Relaxed structures: I4/mmm TaNi2(001) on Fd-3m C(100)

5 cells of TaNi2(001) on 8 of C(100), with [120] along [001]; the film is strained by +1.5% and +1.5% in the plane and −0.9% along its normal. The learned potential PET-MAD placed the film on the substrate, for up to three pairs of terminations. DFT then relaxed up to 6 Å on each side of the interface, with the rest of the substrate held and the rest of the film rigid, and the same atoms of each slab alone.

The interface (128 C, 16 H, 30 Ni and 15 Ta atoms), relaxed in r2SCAN+rVV10:
189
Lattice="5.0329 5.0329 0 -5.0329 5.0329 0 0 0 40.32" pbc="T T F"
H -0.246 1.26 7.231
H -2.762 3.776 7.231
H -0.246 3.776 7.231
H 2.271 3.776 7.231
H -2.762 6.293 7.231
H -0.246 6.293 7.231
H 2.271 6.293 7.231
H -0.246 8.809 7.231
H 1.155 1.256 7.997
H -1.362 3.772 7.997
H 1.155 3.772 7.997
H 3.671 3.772 7.997
H -1.362 6.288 7.997
H 1.155 6.288 7.997
H 3.671 6.288 7.997
H 1.154 8.805 7.997
C 0.149 1.259 8.249
C -2.368 3.776 8.249
C 0.149 3.776 8.249
C 2.665 3.776 8.249
C -2.368 6.292 8.249
C 0.148 6.292 8.249
C 2.665 6.292 8.249
C 0.148 8.808 8.249
C -0.005 2.517 9.084
C 2.511 2.517 9.084
C -2.522 5.034 9.084
C -0.005 5.034 9.084
C 2.511 5.034 9.084
C 5.028 5.034 9.084
C -0.005 7.55 9.084
C 2.511 7.55 9.084
C -1.26 2.517 9.983
C 1.257 2.517 9.983
C -3.776 5.033 9.983
C -1.26 5.033 9.983
C 1.256 5.033 9.983
C 3.773 5.033 9.983
C -1.26 7.55 9.983
C 1.256 7.55 9.983
C -1.258 1.258 10.866
C 1.259 1.258 10.866
C -3.774 3.775 10.866
C -1.258 3.775 10.866
C 1.259 3.775 10.866
C 3.775 3.774 10.866
C -1.258 6.291 10.866
C 1.259 6.291 10.866
C 0 1.258 11.754
C -2.517 3.774 11.754
C 0 3.774 11.754
C 2.516 3.774 11.754
C -2.517 6.291 11.754
C 0 6.291 11.754
C 2.516 6.291 11.754
C 0 8.807 11.754
C 0 0 12.64
C -2.517 2.517 12.64
C 0 2.517 12.64
C 2.517 2.517 12.64
C -2.517 5.033 12.64
C 0 5.033 12.64
C 2.517 5.033 12.64
C 0 7.549 12.64
C -1.258 2.517 13.529
C 1.258 2.517 13.529
C -3.775 5.033 13.529
C -1.258 5.033 13.529
C 1.258 5.033 13.529
C 3.775 5.033 13.529
C -1.258 7.549 13.529
C 1.258 7.549 13.529
C -1.258 1.258 14.419
C 1.258 1.258 14.419
C -3.775 3.775 14.419
C -1.258 3.775 14.419
C 1.258 3.775 14.419
C 3.775 3.775 14.419
C -1.258 6.291 14.419
C 1.258 6.291 14.419
C 0 1.258 15.309
C -2.517 3.775 15.309
C 0 3.775 15.309
C 2.517 3.775 15.309
C -2.517 6.291 15.309
C 0 6.291 15.309
C 2.517 6.291 15.309
C 0 8.808 15.309
C 0 0 16.198
C -2.517 2.517 16.198
C 0 2.517 16.198
C 2.517 2.517 16.198
C -2.517 5.033 16.198
C 0 5.033 16.198
C 2.517 5.033 16.198
C 0 7.549 16.198
C -1.258 2.517 17.088
C 1.258 2.517 17.088
C -3.775 5.033 17.088
C -1.258 5.033 17.088
C 1.258 5.033 17.088
C 3.775 5.033 17.088
C -1.258 7.549 17.088
C 1.258 7.549 17.088
C -3.769 3.785 17.979
C -1.27 3.77 17.977
C 1.261 3.764 17.978
C 3.77 3.779 17.98
C -3.766 6.291 17.982
C -1.269 6.293 17.974
C 1.262 6.293 17.965
C 3.762 6.288 17.979
C -0.001 1.251 18.834
C -0.008 3.756 18.829
C -0.001 6.296 18.809
C 0.003 8.829 18.842
C -2.522 3.786 18.908
C 2.517 3.765 18.905
C -2.512 6.298 18.923
C 2.507 6.286 18.904
C -0.009 5.038 19.645
C 0.01 0.038 19.727
C -0.006 2.467 19.703
C 0.012 7.559 19.666
C -2.504 5.042 19.842
C 2.494 5.006 19.812
C -2.505 7.552 19.849
C 2.496 7.567 19.808
C 1.165 5.025 20.61
C 1.18 7.561 20.646
C -1.23 2.507 20.659
C 1.197 2.481 20.698
C -1.162 5.047 20.654
C 3.814 5.044 20.675
C -3.815 5.054 20.726
C -1.141 7.562 20.66
C -0.825 3.769 21.433
C 0.794 3.77 21.362
C 0.854 6.272 21.443
C -0.753 6.287 21.515
C 3.714 6.303 21.475
C -0.782 8.822 21.488
C 0.888 8.807 21.514
C 1.195 1.257 21.648
Ni -2.135 4.314 22.863
Ni 2.175 6.473 22.87
Ni -0.444 0.832 22.994
Ni -1.467 7.774 22.955
Ni 0.688 3.648 23.157
Ta -0.258 5.761 23.877
Ta -3.332 6.52 23.927
Ta 0.689 8.646 23.905
Ta 2.71 4.599 24.298
Ta -1.26 2.658 24.379
Ni -0.179 0.499 25.431
Ni -2.404 4.667 25.361
Ni 1.602 6.696 25.379
Ni -1.285 7.547 25.413
Ni 0.82 3.486 25.531
Ni 2.75 4.63 26.749
Ni -0.297 5.552 26.659
Ni -3.287 6.576 26.741
Ni 0.727 8.598 26.711
Ni -1.317 2.549 26.772
Ta -0.285 0.55 28.013
Ta 0.722 3.57 28.013
Ta -2.298 4.577 28.013
Ta 1.729 6.59 28.013
Ta -1.291 7.596 28.013
Ni -1.293 2.564 29.307
Ni 2.733 4.577 29.307
Ni -0.286 5.584 29.307
Ni -3.306 6.591 29.307
Ni 0.72 8.604 29.307
Ni -0.287 0.55 30.564
Ni 0.72 3.57 30.564
Ni -2.3 4.577 30.564
Ni 1.727 6.59 30.564
Ni -1.293 7.596 30.564
Ta -1.296 2.558 31.896
Ta 2.73 4.571 31.896
Ta -0.29 5.578 31.896
Ta -3.309 6.584 31.896
Ta 0.717 8.597 31.896
Ni -0.29 0.545 33.091
Ni 0.716 3.565 33.091
Ni -2.303 4.571 33.091
Ni 1.723 6.585 33.091
Ni -1.297 7.591 33.091

The strained slab of I4/mmm TaNi2(001) alone (30 Ni and 15 Ta atoms), relaxed in r2SCAN+rVV10:
45
Lattice="5.0329 5.0329 0 -5.0329 5.0329 0 0 0 24" pbc="T T F"
Ni -0.249 0.575 6.929
Ni 0.758 3.594 6.929
Ni -2.262 4.601 6.929
Ni 1.765 6.614 6.929
Ni -1.255 7.621 6.929
Ta -1.255 2.588 8.132
Ta 2.771 4.601 8.132
Ta -0.249 5.608 8.132
Ta -3.268 6.614 8.132
Ta 0.758 8.627 8.132
Ni -0.248 0.575 9.436
Ni 0.758 3.595 9.436
Ni -2.262 4.601 9.436
Ni 1.765 6.615 9.436
Ni -1.255 7.621 9.436
Ni -1.255 2.588 10.699
Ni 2.771 4.601 10.699
Ni -0.249 5.608 10.699
Ni -3.268 6.615 10.699
Ni 0.758 8.628 10.699
Ta -0.249 0.575 12
Ta 0.758 3.595 12
Ta -2.262 4.601 12
Ta 1.764 6.614 12
Ta -1.255 7.621 12
Ni -1.257 2.589 13.294
Ni 2.769 4.602 13.294
Ni -0.25 5.609 13.294
Ni -3.27 6.615 13.294
Ni 0.756 8.628 13.294
Ni -0.251 0.575 14.551
Ni 0.756 3.595 14.551
Ni -2.264 4.601 14.551
Ni 1.763 6.614 14.551
Ni -1.257 7.621 14.551
Ta -1.26 2.583 15.883
Ta 2.766 4.596 15.883
Ta -0.254 5.602 15.883
Ta -3.273 6.609 15.883
Ta 0.753 8.622 15.883
Ni -0.254 0.57 17.078
Ni 0.752 3.59 17.078
Ni -2.267 4.596 17.078
Ni 1.759 6.609 17.078
Ni -1.261 7.616 17.078
